Relaxed structures from a DFT study of interstitial H in amorphous In-Sn oxide (In:Sn = 9:1)

They can include metastable forms and reference structures, such as a clean host or a free molecule. Learned potentials proposed many of the starting structures, and made any amorphous part.

A periodic cell (HIn54O93Sn6, charge +1), relaxed in r2SCAN:
154
Lattice="12.5471 0 0 0 12.5471 0 0 0 12.5471" pbc="T T T"
In 4.669 4.696 0.096
Sn 10.918 4.982 0.146
O 11.607 0.138 0.433
O 1.991 11.199 0.372
In 3.803 1.653 0.622
O 12.504 3.76 0.867
O 1.659 1.406 1.006
O 11.829 6.508 1.203
O 9.312 11.264 1.228
O 7.802 1.84 1.278
O 7.479 4.948 1.346
O 9.34 7.959 1.254
In 5.031 11.285 1.301
O 6.293 8.017 1.399
O 3.678 9.569 1.425
In 7.921 9.604 1.365
Sn 1.49 9.473 1.456
O 12.008 9.738 1.46
In 1.199 5.868 1.588
O 4.774 3.227 1.671
H 9.025 4.437 1.724
In 12.032 1.912 1.77
O 4.273 5.905 1.794
O 10.004 4.417 1.91
Sn 11.14 11.519 2.168
O 4.06 0.286 2.305
In 7.768 6.769 2.342
O 1.985 7.707 2.307
O 6.795 11.208 2.336
In 6.767 3.27 2.517
In 4.43 7.899 2.542
In 10.996 8.031 2.528
In 8.211 0.304 2.584
In 2.061 12.455 2.741
O 10.28 0.79 2.808
O 0.07 0.152 3.114
O 1.598 10.447 3.201
In 3.812 4.604 3.389
O 8.008 9.001 3.428
O 1.643 5.239 3.51
O 12.036 2.883 3.61
O 10.758 10.318 3.741
O 6.63 1.501 3.765
O 2.991 2.68 3.93
O 8.214 3.835 4.027
In 10.281 4.163 3.996
O 9.96 6.681 3.995
O 12.421 8.062 4.13
In 4.591 1.16 4.266
O 3.824 6.773 4.35
O 4.906 9.241 4.264
O 7.027 6.601 4.36
In 6.733 10.467 4.404
O 5.526 4.087 4.453
In 1.807 7.249 4.49
O 8.416 12.204 4.634
In 0.144 10.183 4.717
In 1.183 3.635 4.829
O 2.786 12.409 4.761
In 11.614 1.113 4.86
In 8.559 7.954 5.167
O 5.462 11.836 5.34
In 7.965 1.646 5.468
O 9.989 2.312 5.528
O 11.693 4.72 5.488
Sn 7.184 4.912 5.474
In 3.711 10.555 5.559
In 11.41 6.83 5.677
In 9.719 10.905 5.666
O 1.861 9.464 5.773
O 11.688 11.766 5.88
O 0.656 2.014 6.05
In 4.926 7.454 5.978
O 10.415 8.793 6.036
O 2.736 4.505 6.117
O 7.88 9.876 6.083
O 4.521 1.609 6.341
O 9.014 5.049 6.432
O 0.886 6.833 6.362
In 2.439 0.929 6.569
O 6.936 3.206 6.565
In 4.603 3.674 6.554
O 5.64 5.636 6.826
O 7.744 7.38 7.008
O 5.13 9.3 7.035
In 10.644 3.724 7.062
O 7.564 0.833 7.399
O 3.537 11.759 7.42
In 5.599 12.454 7.418
O 3.293 7.41 7.475
In 1.315 8.5 7.595
In 2.165 5.542 7.818
O 10.881 6.793 7.796
O 9.798 11.055 7.914
O 0.96 0.171 8.043
In 7.114 9.11 8.007
In 10.328 8.87 8.144
O 11.096 2.026 8.215
O 2.62 2.379 8.209
O 0.363 4.443 8.29
In 8.778 6.085 8.306
O 12.197 9.65 8.392
In 0.602 2.312 8.521
In 11.707 11.835 8.48
In 6.98 2.782 8.643
O 5.067 3.602 8.69
O 6.829 11.055 8.778
In 4.138 8.803 8.905
In 8.526 12.436 9.023
O 10.245 4.554 9.058
O 1.027 6.945 9.229
In 2.362 11.625 9.218
In 5.445 5.692 9.263
O 2.112 9.457 9.268
O 5.583 0.926 9.396
O 7.448 4.9 9.397
Sn 11.841 5.856 9.373
O 5.978 7.845 9.382
O 8.843 8.111 9.376
O 3.361 5.507 9.614
In 3.914 2.168 9.821
O 8.338 1.969 9.936
O 10.432 0.211 10.039
O 4.153 10.709 9.977
In 10.428 2.505 10.177
O 0.415 11.389 10.359
O 11.338 7.56 10.473
In 0.051 9.32 10.574
In 5.878 11.656 10.646
O 2.748 0.567 10.7
O 0.168 2.132 10.698
In 2.298 6.812 10.922
O 12.295 5.031 11.148
O 3.95 8.053 11.076
O 7.921 12.182 11.208
O 10.593 9.861 11.257
Sn 9.581 8.101 11.388
O 5.9 5.957 11.48
O 6.237 3.324 11.602
In 7.789 4.737 11.619
O 3.369 3.115 11.665
In 1.263 3.599 11.749
In 6.006 8.055 11.709
In 0.943 0.257 11.815
O 9.392 6.117 11.769
O 7.872 9.018 11.832
In 3.315 9.912 11.762
In 9.958 11.736 11.796
In 7.222 1.548 11.885
O 9.741 3.502 11.868
O 1.444 8.607 12.04
O 5.521 10.182 12.145
O 5.348 0.411 12.385
O 2.288 5.385 12.444

A periodic cell (HIn54O93Sn6, charge +1), relaxed in HSE06:
154
Lattice="12.5471 0 0 0 12.5471 0 0 0 12.5471" pbc="T T T"
In 4.731 4.671 0.109
Sn 10.916 4.99 0.148
O 1.99 11.178 0.344
O 11.607 0.106 0.423
In 3.792 1.649 0.622
O 12.454 3.706 0.838
O 1.671 1.382 1.003
O 11.845 6.479 1.227
O 9.322 11.223 1.222
O 7.781 1.789 1.279
O 7.424 4.878 1.307
In 5.055 11.291 1.294
O 6.279 8.003 1.435
Sn 1.488 9.486 1.444
O 3.688 9.583 1.425
O 9.282 7.869 1.455
In 7.956 9.556 1.452
O 12.012 9.71 1.469
In 1.233 5.905 1.582
O 4.789 3.207 1.659
H 9.024 4.398 1.71
In 12.01 1.893 1.776
O 4.239 5.9 1.776
O 9.986 4.46 1.908
Sn 11.148 11.501 2.153
O 4.056 0.276 2.302
In 7.718 6.671 2.285
O 1.993 7.732 2.304
O 6.796 11.198 2.342
In 6.773 3.223 2.523
In 4.417 7.913 2.548
In 8.216 0.271 2.588
In 11.015 7.984 2.561
In 2.061 12.464 2.749
O 10.277 0.762 2.773
O 0.069 0.17 3.087
O 1.58 10.469 3.177
In 3.819 4.602 3.37
O 1.644 5.243 3.499
O 8.009 9.11 3.524
O 12.012 2.891 3.607
O 10.773 10.32 3.724
O 6.618 1.493 3.785
O 3.001 2.704 3.92
O 8.229 3.821 4.017
In 10.289 4.206 4.002
O 10.042 6.636 4.085
O 12.443 8.069 4.138
In 4.58 1.162 4.27
O 7.113 6.571 4.302
O 3.817 6.788 4.341
O 4.887 9.25 4.293
O 5.534 4.105 4.427
In 1.803 7.239 4.48
In 6.722 10.488 4.454
O 8.42 12.222 4.641
In 0.145 10.187 4.702
In 1.191 3.633 4.822
O 2.791 12.424 4.763
In 11.617 1.12 4.852
In 8.581 7.956 5.144
Sn 7.188 4.907 5.446
O 5.449 11.842 5.368
In 7.964 1.645 5.473
O 9.986 2.286 5.541
O 11.705 4.696 5.52
In 3.7 10.571 5.568
In 9.726 10.91 5.641
In 11.44 6.82 5.704
O 1.853 9.493 5.781
O 11.687 11.768 5.822
O 0.673 2.006 6.021
In 4.874 7.464 5.994
O 10.425 8.806 6.013
O 2.739 4.501 6.136
O 7.898 9.905 6.126
O 4.502 1.629 6.332
O 8.996 5.011 6.433
O 0.905 6.848 6.362
In 4.617 3.69 6.54
In 2.431 0.934 6.579
O 6.921 3.212 6.552
O 5.654 5.657 6.772
O 7.779 7.394 6.985
O 5.12 9.292 7.048
In 10.624 3.705 7.052
O 7.543 0.85 7.407
O 3.529 11.777 7.424
In 5.584 12.479 7.428
O 3.286 7.423 7.484
In 1.321 8.513 7.592
In 2.177 5.552 7.824
O 10.887 6.807 7.795
O 9.827 11.085 7.911
In 7.1 9.116 7.98
O 0.936 0.171 8.054
In 10.328 8.893 8.092
O 11.109 2.06 8.239
O 2.609 2.356 8.225
O 0.41 4.451 8.336
In 8.787 6.082 8.262
O 12.193 9.636 8.409
In 0.604 2.316 8.546
In 11.71 11.825 8.54
In 6.97 2.791 8.632
O 5.069 3.617 8.681
O 6.824 11.064 8.78
In 4.141 8.812 8.917
O 10.254 4.576 9.033
In 8.52 12.443 9.012
O 1.034 6.953 9.241
O 2.125 9.472 9.242
In 2.357 11.632 9.218
In 5.459 5.705 9.28
O 8.849 8.141 9.331
O 5.56 0.934 9.397
O 7.455 4.93 9.384
Sn 11.854 5.855 9.365
O 5.979 7.856 9.381
O 3.389 5.545 9.599
In 3.904 2.177 9.824
O 8.33 1.985 9.917
O 4.141 10.715 9.992
O 10.41 0.217 10.054
In 10.414 2.517 10.176
O 0.41 11.374 10.368
O 11.339 7.55 10.46
In 0.05 9.307 10.575
In 5.869 11.66 10.636
O 2.726 0.573 10.685
O 0.169 2.133 10.703
In 2.316 6.817 10.916
O 12.259 5.022 11.143
O 3.959 8.061 11.085
O 10.582 9.848 11.247
O 7.911 12.197 11.193
Sn 9.569 8.1 11.277
O 5.914 5.967 11.49
O 6.26 3.329 11.58
In 7.809 4.74 11.59
O 3.364 3.123 11.672
In 6.008 8.063 11.733
In 0.943 0.25 11.816
O 9.723 3.54 11.844
In 1.24 3.602 11.756
O 9.383 6.158 11.81
In 3.326 9.912 11.771
In 9.941 11.718 11.797
In 7.205 1.544 11.883
O 7.904 8.942 11.915
O 1.447 8.607 12.029
O 5.532 10.183 12.135
O 5.332 0.411 12.376
O 2.236 5.391 12.421

A periodic cell (HIn54O93Sn6, charge +1), relaxed in r2SCAN:
154
Lattice="12.5471 0 0 0 12.5471 0 0 0 12.5471" pbc="T T T"
Sn 10.908 5.02 0.143
In 4.877 4.669 0.176
O 11.611 0.118 0.442
O 2.012 11.205 0.396
In 3.784 1.635 0.582
O 12.434 3.744 0.865
O 1.644 1.425 1.005
O 7.143 4.853 1.191
O 11.823 6.498 1.24
O 9.326 11.222 1.243
O 7.869 1.857 1.29
In 5.051 11.283 1.311
O 9.308 7.861 1.405
O 6.339 7.957 1.433
O 3.707 9.556 1.446
Sn 1.503 9.476 1.468
In 7.945 9.535 1.461
O 12.015 9.72 1.461
H 9.223 3.892 1.624
In 1.216 5.896 1.602
O 4.755 3.163 1.692
In 12.053 1.899 1.786
O 4.206 5.892 1.774
O 9.853 4.579 1.899
In 7.819 6.533 2.193
Sn 11.156 11.506 2.172
O 4.057 0.285 2.297
O 1.993 7.72 2.327
O 6.801 11.201 2.348
In 6.737 3.217 2.543
In 8.222 0.276 2.584
In 4.474 7.879 2.557
In 11.02 8.025 2.575
O 10.286 0.772 2.812
In 2.071 12.458 2.751
O 0.083 0.169 3.119
O 1.605 10.457 3.207
In 3.792 4.584 3.379
O 1.634 5.245 3.523
O 8.112 9.181 3.54
O 11.99 2.913 3.608
O 6.626 1.462 3.769
O 10.804 10.319 3.752
O 2.972 2.675 3.945
O 8.23 3.804 3.995
In 10.283 4.245 4.022
O 10.063 6.614 4.054
O 7.149 6.55 4.22
O 12.454 8.079 4.16
In 4.58 1.156 4.266
O 4.941 9.22 4.307
O 5.538 4.081 4.409
O 3.846 6.762 4.35
In 1.832 7.255 4.498
In 6.755 10.507 4.462
In 0.174 10.198 4.742
O 8.431 12.217 4.652
In 1.164 3.645 4.848
O 2.793 12.405 4.775
In 11.603 1.12 4.862
In 8.577 7.936 5.122
Sn 7.194 4.915 5.431
O 5.461 11.85 5.367
In 7.97 1.645 5.472
O 11.735 4.701 5.533
O 9.989 2.301 5.557
In 3.728 10.563 5.585
In 11.455 6.825 5.706
In 9.732 10.894 5.652
O 1.89 9.464 5.789
O 11.7 11.772 5.886
O 0.656 2.007 6.048
In 4.911 7.487 5.994
O 10.419 8.786 6.02
O 2.743 4.506 6.117
O 7.902 9.9 6.151
O 4.522 1.621 6.339
O 9.037 5.032 6.381
O 0.923 6.836 6.38
O 6.941 3.218 6.543
In 4.618 3.685 6.536
In 2.444 0.942 6.58
O 5.653 5.648 6.756
O 7.721 7.365 6.946
In 10.656 3.695 7.071
O 5.124 9.332 7.058
O 7.563 0.852 7.416
O 3.542 11.777 7.442
In 5.599 12.469 7.444
O 3.317 7.416 7.498
In 1.343 8.505 7.613
In 2.181 5.539 7.823
O 10.886 6.804 7.8
O 9.825 11.073 7.923
In 7.123 9.116 7.994
O 0.976 0.182 8.066
In 10.344 8.899 8.113
O 11.119 2.015 8.244
O 2.634 2.385 8.23
In 8.789 6.084 8.235
O 0.382 4.442 8.304
O 12.217 9.653 8.393
In 11.72 11.852 8.498
In 0.621 2.316 8.553
In 6.984 2.774 8.632
O 5.082 3.624 8.664
O 6.838 11.068 8.8
In 4.155 8.824 8.928
O 10.243 4.555 9.044
In 8.541 12.443 9.03
O 1.037 6.948 9.245
In 2.381 11.652 9.248
O 7.464 4.911 9.342
In 5.452 5.706 9.254
O 8.841 8.128 9.323
O 2.129 9.469 9.284
O 5.581 0.946 9.407
Sn 11.851 5.85 9.366
O 5.999 7.859 9.373
O 3.376 5.507 9.602
In 3.935 2.221 9.846
O 8.359 1.984 9.936
O 4.157 10.728 10.008
O 10.44 0.212 10.067
In 10.445 2.506 10.202
O 0.433 11.389 10.37
O 11.347 7.549 10.47
In 0.077 9.312 10.57
O 2.766 0.598 10.745
O 0.167 2.13 10.721
In 5.891 11.666 10.661
In 2.331 6.801 10.928
O 12.244 4.995 11.134
O 3.976 8.052 11.083
O 10.602 9.857 11.226
O 7.934 12.19 11.218
Sn 9.575 8.109 11.295
O 5.935 5.967 11.428
O 6.242 3.293 11.505
In 7.811 4.714 11.524
O 3.388 3.159 11.687
In 6.032 8.055 11.725
In 0.941 0.255 11.829
In 1.257 3.599 11.784
O 9.36 6.152 11.793
In 3.333 9.905 11.786
In 9.956 11.716 11.813
In 7.245 1.55 11.901
O 9.715 3.524 11.889
O 7.912 8.994 11.891
O 1.465 8.616 12.049
O 5.545 10.17 12.153
O 5.379 0.41 12.401
O 2.198 5.399 12.432

A periodic cell (HIn54O93Sn6, charge +1), relaxed in HSE06:
154
Lattice="12.5471 0 0 0 12.5471 0 0 0 12.5471" pbc="T T T"
Sn 10.912 5.005 0.148
In 4.96 4.671 0.215
O 11.615 0.089 0.431
O 2.014 11.186 0.364
In 3.784 1.652 0.603
O 12.411 3.687 0.834
O 1.66 1.389 1.012
O 7.137 4.849 1.217
O 9.331 11.202 1.232
O 7.848 1.83 1.3
O 11.831 6.458 1.265
In 5.066 11.295 1.303
O 6.315 7.965 1.446
Sn 1.504 9.489 1.449
O 3.712 9.573 1.438
O 9.281 7.831 1.511
In 7.963 9.52 1.496
O 12.024 9.701 1.468
H 9.245 3.852 1.624
In 1.242 5.923 1.597
O 4.781 3.162 1.694
In 12.043 1.879 1.789
O 4.186 5.892 1.768
O 9.882 4.527 1.896
In 7.767 6.537 2.204
Sn 11.158 11.493 2.157
O 4.057 0.28 2.299
O 1.994 7.742 2.319
O 6.804 11.197 2.351
In 8.227 0.26 2.591
In 6.755 3.202 2.562
In 4.452 7.899 2.555
In 11.033 7.992 2.583
O 10.287 0.751 2.779
In 2.072 12.463 2.756
O 0.08 0.169 3.099
O 1.593 10.471 3.182
In 3.804 4.593 3.376
O 1.638 5.248 3.514
O 11.989 2.904 3.61
O 8.077 9.191 3.573
O 10.799 10.309 3.726
O 6.62 1.466 3.793
O 2.99 2.701 3.935
O 8.243 3.803 4.006
In 10.293 4.249 4.018
O 10.094 6.596 4.094
O 7.181 6.54 4.231
O 12.459 8.077 4.158
In 4.575 1.16 4.272
O 3.832 6.784 4.341
O 4.919 9.235 4.316
O 5.545 4.1 4.404
In 1.82 7.248 4.489
In 6.74 10.509 4.483
In 0.168 10.195 4.711
O 8.433 12.224 4.651
In 1.18 3.64 4.839
O 2.8 12.419 4.772
In 11.614 1.12 4.857
In 8.59 7.938 5.118
Sn 7.196 4.908 5.429
O 5.454 11.849 5.384
In 7.971 1.64 5.482
O 11.73 4.687 5.545
O 9.989 2.276 5.564
In 3.717 10.572 5.585
In 9.738 10.898 5.632
In 11.465 6.816 5.719
O 1.874 9.49 5.786
O 11.695 11.764 5.822
O 0.675 2 6.023
In 4.878 7.484 5.998
O 10.422 8.791 6.006
O 2.748 4.502 6.138
O 7.912 9.92 6.16
O 4.507 1.635 6.333
O 9.016 5.011 6.4
O 0.926 6.849 6.373
O 6.93 3.217 6.543
In 4.626 3.694 6.539
In 2.437 0.94 6.587
O 5.664 5.662 6.733
O 7.766 7.388 6.953
In 10.633 3.69 7.061
O 5.122 9.314 7.058
O 7.546 0.857 7.42
O 3.535 11.785 7.437
In 5.586 12.486 7.445
O 3.301 7.432 7.49
In 1.339 8.517 7.602
In 2.186 5.556 7.825
O 10.897 6.815 7.801
O 9.846 11.092 7.917
In 7.109 9.123 7.977
O 0.947 0.175 8.068
In 10.337 8.908 8.08
O 2.622 2.356 8.24
In 8.799 6.086 8.224
O 11.126 2.056 8.257
O 0.423 4.452 8.343
O 12.206 9.634 8.412
In 0.619 2.319 8.565
In 6.973 2.78 8.63
In 11.722 11.829 8.558
O 5.081 3.629 8.673
O 6.835 11.074 8.798
In 4.154 8.824 8.926
O 10.251 4.578 9.025
In 8.534 12.446 9.02
O 2.14 9.479 9.249
In 2.373 11.646 9.236
O 7.469 4.933 9.343
In 5.467 5.712 9.278
O 1.041 6.957 9.255
O 8.855 8.144 9.31
O 5.56 0.949 9.404
Sn 11.861 5.852 9.364
O 5.994 7.867 9.37
O 3.401 5.552 9.583
In 3.915 2.212 9.849
O 8.35 1.992 9.917
O 4.152 10.725 10.008
O 10.42 0.215 10.071
In 10.433 2.516 10.194
O 0.427 11.37 10.377
O 11.35 7.538 10.476
In 0.07 9.297 10.574
In 5.879 11.677 10.65
O 2.742 0.584 10.713
O 0.172 2.126 10.717
In 2.347 6.808 10.921
O 12.211 4.977 11.127
O 3.982 8.062 11.089
Sn 9.574 8.105 11.249
O 10.593 9.847 11.225
O 7.925 12.207 11.209
O 5.958 5.982 11.445
O 6.284 3.313 11.528
In 7.838 4.731 11.511
O 3.376 3.147 11.69
In 6.032 8.071 11.734
In 0.949 0.246 11.826
In 1.241 3.601 11.776
O 9.369 6.171 11.828
In 3.343 9.909 11.783
In 9.946 11.704 11.808
In 7.237 1.55 11.907
O 9.704 3.541 11.865
O 7.931 8.94 11.937
O 1.469 8.619 12.035
O 5.55 10.185 12.144
O 5.362 0.423 12.394
O 2.141 5.411 12.406

A periodic cell (HIn54O93Sn6, charge +1), relaxed in r2SCAN:
154
Lattice="12.5471 0 0 0 12.5471 0 0 0 12.5471" pbc="T T T"
In 4.739 4.663 0.173
Sn 11.008 4.938 0.287
O 2.049 11.173 0.269
O 11.483 0.168 0.402
In 3.956 1.629 0.636
O 1.865 1.378 0.927
O 12.352 3.45 0.95
O 8.162 1.768 1.218
In 10.479 2.155 1.222
O 9.447 7.922 1.223
O 9.313 11.226 1.241
O 7.255 5.046 1.311
O 3.731 9.513 1.35
In 5.011 11.232 1.306
O 11.939 6.427 1.355
O 6.304 7.96 1.411
In 7.95 9.541 1.358
Sn 1.579 9.556 1.466
O 12.091 9.793 1.5
In 1.416 5.999 1.623
O 4.924 3.198 1.74
O 4.085 5.885 1.788
O 9.997 4.165 1.909
Sn 11.156 11.56 2.158
O 4.115 0.257 2.337
O 6.786 11.115 2.347
In 6.986 3.272 2.419
In 7.821 6.736 2.394
O 2.044 7.817 2.405
In 4.45 7.884 2.55
In 8.156 0.176 2.623
H 12.438 3.049 2.603
In 11.069 8.062 2.553
In 2.022 0.168 2.769
O 10.22 0.799 2.825
O 1.809 10.564 3.166
O 0.045 12.447 3.35
In 3.856 4.575 3.44
O 8.036 8.889 3.406
O 12.153 2.937 3.548
O 1.689 5.273 3.55
O 6.726 1.515 3.681
O 10.761 10.314 3.731
O 2.989 2.641 3.885
O 8.211 3.874 4.047
In 10.278 4.317 3.957
O 9.967 6.636 3.958
In 4.662 1.183 4.248
O 12.441 8.12 4.171
O 4.891 9.257 4.221
O 7.011 6.574 4.429
O 3.863 6.766 4.367
In 6.724 10.385 4.41
In 1.841 7.308 4.538
O 5.484 4.05 4.603
In 0.239 10.348 4.605
O 8.442 12.171 4.666
In 11.654 1.119 4.826
O 2.791 12.471 4.763
In 1.226 3.674 4.863
In 8.57 7.891 5.2
O 5.488 11.83 5.3
In 8.042 1.632 5.462
O 10.061 2.345 5.454
O 11.72 4.742 5.467
Sn 7.185 4.875 5.529
In 3.695 10.591 5.475
In 11.45 6.846 5.713
O 1.867 9.481 5.75
In 9.755 10.837 5.664
O 0.675 2.021 6.015
In 4.945 7.411 6.002
O 7.89 9.82 6.048
O 11.681 11.758 5.954
O 2.764 4.504 6.138
O 10.39 8.706 6.074
O 4.575 1.59 6.33
O 0.913 6.833 6.383
O 9.05 5.035 6.452
In 2.47 0.93 6.572
O 7.015 3.16 6.597
In 4.605 3.646 6.625
O 5.67 5.622 6.915
O 5.179 9.257 7.011
In 10.716 3.721 7.053
O 7.824 7.359 7.083
O 7.606 0.785 7.38
O 3.567 11.729 7.394
In 5.625 12.428 7.398
O 3.291 7.415 7.464
In 1.326 8.511 7.596
In 2.163 5.541 7.832
O 10.939 6.728 7.865
O 9.796 10.944 7.914
O 0.999 0.158 8.034
In 7.128 9.087 8.001
O 11.157 1.994 8.17
O 2.675 2.382 8.185
In 10.327 8.794 8.192
O 0.369 4.408 8.287
In 8.834 6.023 8.361
O 12.2 9.588 8.427
In 11.739 11.777 8.411
In 0.66 2.287 8.555
In 7.029 2.735 8.661
O 5.122 3.56 8.731
O 6.849 11.023 8.76
In 4.163 8.777 8.884
In 8.564 12.373 8.99
O 10.282 4.473 9.107
In 2.388 11.609 9.215
In 5.481 5.675 9.257
O 1.046 6.902 9.262
O 2.136 9.439 9.28
O 5.629 0.903 9.404
O 6.01 7.837 9.394
O 7.481 4.861 9.455
Sn 11.878 5.778 9.469
O 8.92 7.975 9.48
O 3.402 5.481 9.578
In 3.935 2.151 9.841
O 8.403 1.923 9.931
O 4.194 10.68 9.945
O 10.467 0.133 9.978
In 10.509 2.424 10.136
O 0.436 11.361 10.367
O 11.423 7.456 10.619
In 0.099 9.276 10.608
In 5.908 11.629 10.637
O 2.785 0.551 10.665
O 0.23 2.064 10.695
In 2.33 6.722 10.933
O 3.965 7.997 11.049
O 12.31 4.893 11.232
O 7.976 12.11 11.174
O 10.633 9.768 11.279
O 5.874 5.926 11.471
Sn 9.647 7.992 11.476
O 3.459 3.103 11.71
O 6.35 3.266 11.715
In 7.755 4.783 11.682
In 6.014 8.033 11.707
In 3.331 9.858 11.705
In 0.958 0.246 11.837
In 7.336 1.487 11.845
O 9.469 5.955 11.837
In 9.992 11.635 11.752
O 7.914 8.914 11.859
O 9.937 3.212 11.978
In 1.263 3.405 11.995
O 1.48 8.545 12.089
O 5.56 10.158 12.127
O 5.493 0.381 12.425
O 2.243 5.291 12.445

A periodic cell (HIn54O93Sn6, charge +1), relaxed in HSE06:
154
Lattice="12.5471 0 0 0 12.5471 0 0 0 12.5471" pbc="T T T"
In 4.719 4.665 0.177
Sn 11.023 4.885 0.297
O 2.004 11.159 0.258
O 11.489 0.133 0.383
In 3.973 1.633 0.663
O 1.9 1.326 0.928
O 12.411 3.443 0.966
O 8.149 1.758 1.217
In 10.543 2.111 1.213
O 9.469 7.922 1.227
O 9.323 11.227 1.218
O 3.702 9.533 1.298
In 7.985 9.544 1.348
In 5.034 11.214 1.312
O 7.28 5.078 1.36
O 11.935 6.368 1.382
O 6.262 7.993 1.4
Sn 1.556 9.535 1.433
O 12.083 9.761 1.508
In 1.401 5.959 1.638
O 4.95 3.21 1.74
O 4.119 5.889 1.805
O 10.041 4.089 1.918
Sn 11.158 11.54 2.14
O 4.128 0.235 2.333
O 6.822 11.127 2.329
In 7.033 3.27 2.396
In 7.724 6.786 2.429
O 2.034 7.798 2.361
In 4.408 7.926 2.517
In 11.078 8.016 2.549
In 8.169 0.193 2.632
H 12.469 3.048 2.626
In 2.023 0.081 2.718
O 10.235 0.783 2.794
O 1.772 10.526 3.143
O 0.043 12.441 3.322
In 3.896 4.586 3.427
O 8.005 8.837 3.369
O 12.198 2.947 3.571
O 1.726 5.281 3.567
O 6.726 1.549 3.693
O 10.743 10.321 3.713
O 3.053 2.695 3.915
In 10.292 4.311 3.951
O 10.005 6.632 3.999
O 4.817 9.426 4.044
O 8.218 3.901 4.053
In 4.657 1.172 4.242
O 12.443 8.118 4.152
O 3.857 6.86 4.362
In 6.675 10.382 4.363
O 7.047 6.596 4.513
In 1.827 7.329 4.516
In 0.207 10.332 4.588
O 5.471 4.147 4.672
O 8.463 12.214 4.664
O 2.784 12.485 4.728
In 11.675 1.121 4.817
In 1.281 3.669 4.87
In 8.61 7.915 5.191
O 5.487 11.84 5.304
O 10.07 2.345 5.448
In 3.669 10.606 5.426
In 8.053 1.636 5.472
O 11.694 4.744 5.483
Sn 7.206 4.868 5.548
In 9.749 10.855 5.646
In 11.458 6.847 5.726
O 1.842 9.496 5.744
O 11.669 11.756 5.921
O 0.698 2.019 5.997
O 10.428 8.738 6.045
O 7.867 9.838 5.959
In 4.859 7.309 6.069
O 2.779 4.52 6.193
O 4.553 1.597 6.317
O 0.921 6.845 6.366
O 9.007 5.033 6.533
In 2.455 0.913 6.56
O 7.006 3.152 6.602
In 4.612 3.643 6.632
O 5.137 9.199 6.926
O 5.749 5.654 6.98
In 10.695 3.745 7.058
O 8.099 7.535 7.191
O 7.596 0.794 7.386
O 3.557 11.732 7.364
In 5.603 12.468 7.376
O 3.263 7.396 7.502
In 1.278 8.513 7.582
In 2.146 5.541 7.873
O 10.975 6.724 7.877
In 7.045 9.144 7.9
O 9.764 10.923 7.898
O 0.953 0.136 8.018
O 11.152 2.046 8.175
O 2.654 2.33 8.194
In 10.224 8.746 8.155
O 0.391 4.409 8.342
In 8.843 6.013 8.437
In 11.727 11.704 8.431
O 12.124 9.527 8.451
In 0.648 2.274 8.555
In 7.018 2.75 8.667
O 5.108 3.559 8.732
O 6.809 11.036 8.724
In 4.137 8.786 8.874
In 8.546 12.369 8.973
O 10.293 4.491 9.131
O 2.127 9.463 9.201
In 2.371 11.608 9.178
In 5.475 5.684 9.279
O 1.051 6.905 9.287
O 5.998 7.869 9.346
O 5.608 0.911 9.392
O 7.457 4.868 9.492
Sn 11.885 5.789 9.499
O 3.411 5.497 9.601
O 9.021 7.854 9.604
In 3.914 2.135 9.837
O 10.447 0.115 9.947
O 8.388 1.938 9.931
O 4.177 10.682 9.931
In 10.498 2.42 10.125
O 0.425 11.335 10.354
O 2.776 0.523 10.634
In 0.062 9.257 10.606
In 5.882 11.652 10.618
O 0.259 2.048 10.694
O 11.482 7.405 10.746
In 2.34 6.741 10.946
O 3.963 8.031 11.026
O 7.965 12.12 11.14
O 12.31 4.858 11.242
O 10.624 9.749 11.306
O 5.852 5.956 11.495
Sn 9.684 7.953 11.542
O 3.459 3.087 11.716
In 7.72 4.842 11.717
In 6.01 8.071 11.69
In 3.319 9.886 11.692
In 9.984 11.621 11.729
In 0.968 0.234 11.814
In 7.335 1.494 11.846
O 6.382 3.292 11.772
O 9.48 5.904 11.899
O 7.924 8.868 11.89
O 10.018 3.136 11.993
In 1.268 3.412 11.973
O 1.487 8.561 12.054
O 5.553 10.188 12.106
O 5.49 0.396 12.413
O 2.252 5.303 12.453
